Relaxed surfaces of AlMg2B4O (R-3m)

Miller indices refer to the conventional cell with roughly a = 3.0 Å, c = 27.6 Å. A slab's termination, or an adsorbate's site, needn't be the most stable one. Unless it was free, the lattice is the bulk crystal's, which may come from another functional.

A (0001) slab (4 Al, 16 B, 8 Mg and 4 O atoms), relaxed in r2SCAN with the first 20 atoms held:
32
Lattice="3.0162 0 0 0 5.2242 0 0 0 32.7427" pbc="T T F"
B 0 0 11.43
B 1.508 2.612 11.43
B 1.508 0.871 11.454
B 0 3.483 11.454
Al 0 1.741 13.01
Al 1.508 4.354 13.01
B 0 0 14.565
B 1.508 0.871 14.59
B 1.508 2.612 14.565
B 0 3.483 14.59
Mg 0 1.741 16.371
Mg 1.508 4.354 16.371
O 0 0 17.615
O 1.508 2.612 17.615
Mg 1.508 0.871 18.859
Mg 0 3.483 18.859
B 0 1.741 20.641
B 1.508 4.354 20.641
B 0 0 20.666
B 1.508 2.612 20.666
Mg 0 5.099 7.363
O 1.508 0.778 8.316
O 0 3.597 8.542
Mg 0 1.821 9.317
Mg 1.508 4.333 9.604
Al 1.508 0.873 22.24
Al 0 3.487 22.27
B 0 1.768 23.804
B 1.508 2.625 23.793
B 1.508 4.353 23.798
B 0 5.209 23.792
Mg 1.508 0.877 25.482

A (0001) slab (2 Al, 8 B, 4 Mg and 2 O atoms), relaxed in r2SCAN with the first 8 atoms held:
16
Lattice="3.0162 0 0 -1.5081 2.6121 0 0 0 30.9609" pbc="T T F"
Mg 0 1.741 12.101
O 0 0 13.345
Mg 1.508 0.871 14.59
B 0 0 16.396
B 0 1.741 16.371
Al 1.508 0.871 17.951
B 0 0 19.531
B 0 1.741 19.507
B 0 0 7.211
B 1.508 0.871 7.17
Al 0 1.741 8.684
B 0 0 10.279
B 1.508 0.871 10.331
Mg 1.508 0.871 21.315
O 0 1.741 22.551
Mg 0 0 23.814

A (01-18) slab (5 Al, 20 B, 10 Mg and 5 O atoms), relaxed in r2SCAN:
40
Lattice="3.0162 0 0 0 11.5485 0 0 0 23.5261" pbc="T T F"
B 0 4.31 7.302
B 1.508 0.341 7.442
Al 0 1.966 7.48
Mg 1.508 6.356 7.523
O 0 7.808 7.609
B 1.508 3.864 7.675
Mg 1.508 9.338 7.667
B 0 11.288 7.988
B 1.508 2.82 9.225
B 0 10.239 9.438
Al 1.508 0.453 9.689
Mg 0 4.803 9.651
O 1.508 6.266 9.711
Mg 0 7.78 9.736
B 0 2.314 9.852
B 1.508 9.702 10.124
B 0 1.259 11.28
B 1.508 8.698 11.548
Mg 1.508 3.207 11.688
O 0 4.719 11.763
Mg 1.508 6.23 11.838
Al 0 10.493 11.763
B 1.508 0.739 11.978
B 0 8.178 12.246
B 1.508 11.284 13.402
B 0 7.123 13.674
Mg 0 1.657 13.79
O 1.508 3.171 13.815
Al 1.508 8.984 13.837
Mg 0 4.634 13.875
B 0 10.747 14.088
B 1.508 6.618 14.301
B 0 9.698 15.538
Mg 1.508 0.1 15.859
O 0 1.629 15.917
B 1.508 5.573 15.851
Mg 1.508 3.082 16.003
Al 0 7.471 16.046
B 1.508 9.096 16.084
B 0 5.127 16.224

A (0 1 -1 11) slab (12 Al, 48 B, 24 Mg and 12 O atoms), relaxed in r2SCAN with the first 36 atoms held:
96
Lattice="6.0324 0 0 1.5081 13.2884 0 0 0 25.1841" pbc="T T F"
B 1.508 9.346 10.687
B 4.524 9.346 10.687
Mg 1.508 11.853 10.781
Mg 4.524 11.853 10.781
O 1.508 0.055 11.074
O 4.524 0.055 11.074
Mg 3.016 1.545 11.368
Mg 6.032 1.545 11.368
B 3.016 4.052 11.462
B 6.032 4.052 11.462
B 1.508 8.108 11.911
B 4.524 8.108 11.911
B 1.508 3.407 12.048
B 4.524 3.407 12.048
Al 1.508 5.758 11.98
Al 4.524 5.758 11.98
B 3.016 7.463 12.497
B 6.032 7.463 12.497
Mg 3.016 9.971 12.592
Mg 6.032 9.971 12.592
O 1.508 11.46 12.885
O 4.524 11.46 12.885
Mg 3.016 12.95 13.178
Mg 6.032 12.95 13.178
B 1.508 2.169 13.273
B 4.524 2.169 13.273
B 3.016 6.225 13.722
B 6.032 6.225 13.722
Al 3.016 3.875 13.79
Al 6.032 3.875 13.79
B 3.016 1.525 13.859
B 6.032 1.525 13.859
B 1.508 5.581 14.308
B 4.524 5.581 14.308
Mg 1.508 8.088 14.403
Mg 4.524 8.088 14.403
Mg 6.034 2.636 7.189
O 1.412 3.945 7.49
O 4.622 3.944 7.489
Mg 3.017 5.13 7.641
Mg 6.034 5.359 7.763
B 3.01 7.825 7.943
B 6.038 7.842 7.959
Al 1.511 9.423 8.232
Al 4.519 9.387 8.225
B 1.512 7.156 8.414
B 4.519 7.157 8.402
B 1.509 11.842 8.366
B 4.525 11.611 8.462
B 2.999 11.222 8.754
B 6.051 11.222 8.755
Mg 1.488 0.435 8.945
Mg 4.546 0.435 8.946
O 6.032 1.93 9.217
O 3.017 1.791 9.311
Mg 1.557 3.361 9.446
Mg 4.475 3.362 9.445
B 1.51 5.896 9.658
B 4.522 5.899 9.656
B 3.023 9.953 10.111
B 6.026 9.958 10.115
B 3.016 5.259 10.224
B 6.032 5.277 10.25
Al 3.019 7.577 10.179
Al 6.029 7.587 10.19
O 3.019 9.604 14.653
O 6.03 9.603 14.652
Mg 1.508 11.033 14.922
Mg 4.524 11.034 14.921
B 3.016 0.237 15.104
B 6.033 0.237 15.104
Al 1.508 2.068 15.592
Al 4.524 2.11 15.606
B 1.508 4.384 15.565
B 4.524 4.398 15.581
B 3.017 12.922 15.629
B 6.032 12.928 15.632
B 3.031 3.786 16.199
B 6.018 3.786 16.199
Mg 3.017 6.275 16.262
Mg 6.031 6.274 16.261
O 1.508 7.791 16.45
O 4.524 7.771 16.474
Mg 3.014 9.17 16.775
Mg 6.033 9.167 16.773
B 6.033 11.64 17.027
B 3.016 11.651 17.033
B 1.509 11.164 17.322
B 4.525 11.166 17.318
B 3.03 2.417 17.359
B 6.018 2.417 17.358
Al 3.022 0.171 17.491
Al 6.027 0.17 17.492
B 1.508 1.717 17.783
B 4.524 1.728 17.789
Mg 1.508 4.069 18.068

A (01-12) slab (5 Al, 20 B, 10 Mg and 5 O atoms), relaxed in r2SCAN:
40
Lattice="3.0162 0 0 0 9.3745 0 0 0 28.5866" pbc="T T F"
B 0 7.038 7.541
B 1.508 6.879 7.933
Mg 0 4.91 8.617
O 1.508 3.613 9.188
Al 0 8.459 9.262
Mg 0 2.246 9.722
B 1.508 6.617 9.728
B 1.508 0.361 10.311
B 0 6.478 10.547
Mg 1.508 4.546 11.127
B 0 0.224 11.164
O 0 3.201 11.745
Al 1.508 7.898 11.741
Mg 1.508 1.839 12.331
B 0 6.21 12.289
B 0 9.308 12.89
B 1.508 6.031 13.131
Mg 0 4.114 13.674
B 1.508 9.124 13.735
O 1.508 2.746 14.293
Al 0 7.434 14.293
Mg 0 1.378 14.913
B 1.508 5.744 14.852
B 1.508 8.836 15.456
B 0 5.559 15.697
Mg 1.508 3.654 16.256
B 0 8.657 16.298
O 0 2.292 16.842
Al 1.508 6.97 16.846
B 0 5.269 17.422
Mg 1.508 0.947 17.46
B 0 8.389 18.04
B 1.508 5.131 18.275
Mg 0 3.247 18.864
B 1.508 8.25 18.859
Al 0 6.408 19.324
O 1.508 1.88 19.398
Mg 0 0.583 19.97
B 1.508 7.988 20.654
B 0 7.829 21.046
